Relaxed point defects in Y2MgTe4 (Pnma)

Each is one defect in a periodic cell, named by the atoms that it adds and removes. Nearby atoms may have rearranged, and its site needn't be the most stable one. Unless it was free, the lattice is the bulk crystal's, which may come from another functional.

One Y vacancy (Mg12Te48Y23), relaxed in r2SCAN+rVV10:
83
Lattice="0 8.7415 -7.3095 15.1372 8.7415 -14.619 0 0 -21.9284" pbc="T T T"
Mg 13.727 15.23 -39.606
Te 12.493 13.089 -38.285
Y 14.979 12.847 -36.506
Te 13.823 15.178 -34.951
Te 13.889 10.758 -34.702
Te 10.134 13.128 -34.582
Y 7.61 8.75 -32.904
Y 11.53 10.925 -32.891
Y 7.549 13.075 -32.867
Mg 13.749 15.28 -32.215
Te 5.069 8.761 -31.183
Te 8.926 10.912 -31.239
Te 8.749 6.546 -31.067
Te 12.583 8.702 -30.957
Te 12.556 13.113 -30.923
Mg 6.207 6.557 -29.904
Y 11.199 6.554 -29.235
Y 15.134 13.1 -29.228
Y 3.975 10.781 -29.124
Mg 8.995 10.928 -28.507
Te 13.841 15.352 -27.618
Te 13.97 10.841 -27.472
Te 2.708 8.65 -27.438
Te 6.444 10.906 -27.358
Te 10.208 8.747 -27.254
Te 10.168 13.155 -27.28
Te 6.248 6.542 -27.165
Y 11.578 11 -25.588
Y 3.635 6.561 -25.504
Y 7.617 8.718 -25.54
Y 7.594 13.119 -25.546
Mg 13.731 15.7 -24.879
Te 8.983 10.941 -23.957
Te 4.967 4.276 -23.827
Te 5.042 8.73 -23.799
Te 1.127 6.279 -23.738
Te 8.753 6.507 -23.73
Te 12.573 8.768 -23.672
Te 12.774 13.284 -23.744
Te 1.327 1.52 -23.54
Mg 6.185 6.481 -22.613
Y 0.033 8.62 -21.993
Y 11.229 6.585 -21.926
Y 3.903 10.914 -21.91
Y 15.056 13.224 -21.682
Mg 8.919 10.96 -21.232
Te 13.87 15.581 -20.366
Te 2.482 4.252 -20.273
Te 2.564 8.703 -20.207
Te 6.363 10.943 -20.099
Te 13.974 10.935 -20.055
Te 10.087 8.736 -20.024
Te 10.129 13.158 -20.016
Te 6.207 6.515 -19.887
Mg 1.308 1.996 -19.016
Y 3.592 6.472 -18.312
Y 7.527 8.736 -18.28
Y 11.425 10.908 -18.281
Te 8.807 10.952 -16.655
Te 4.98 4.337 -16.558
Te 4.915 8.733 -16.621
Te 1.169 6.562 -16.45
Te 8.739 6.586 -16.437
Te 1.328 2.153 -16.252
Te 12.356 8.916 -16.274
Mg 6.16 6.572 -15.355
Y 3.948 10.97 -14.666
Y 11.287 6.615 -14.633
Mg 8.969 10.932 -13.922
Te 2.618 8.734 -13.037
Te 2.548 4.379 -12.854
Te 6.391 10.92 -12.806
Te 10.149 8.738 -12.668
Te 6.22 6.6 -12.619
Mg 1.349 2.149 -11.637
Y 7.555 4.402 -10.998
Y 3.645 6.652 -11
Te 4.936 4.437 -9.282
Te 1.193 7.437 -9.154
Te 1.291 2.408 -8.901
Y 0.014 0.062 -7.371
Te 2.595 4.363 -5.551
Mg 1.444 2.114 -4.343
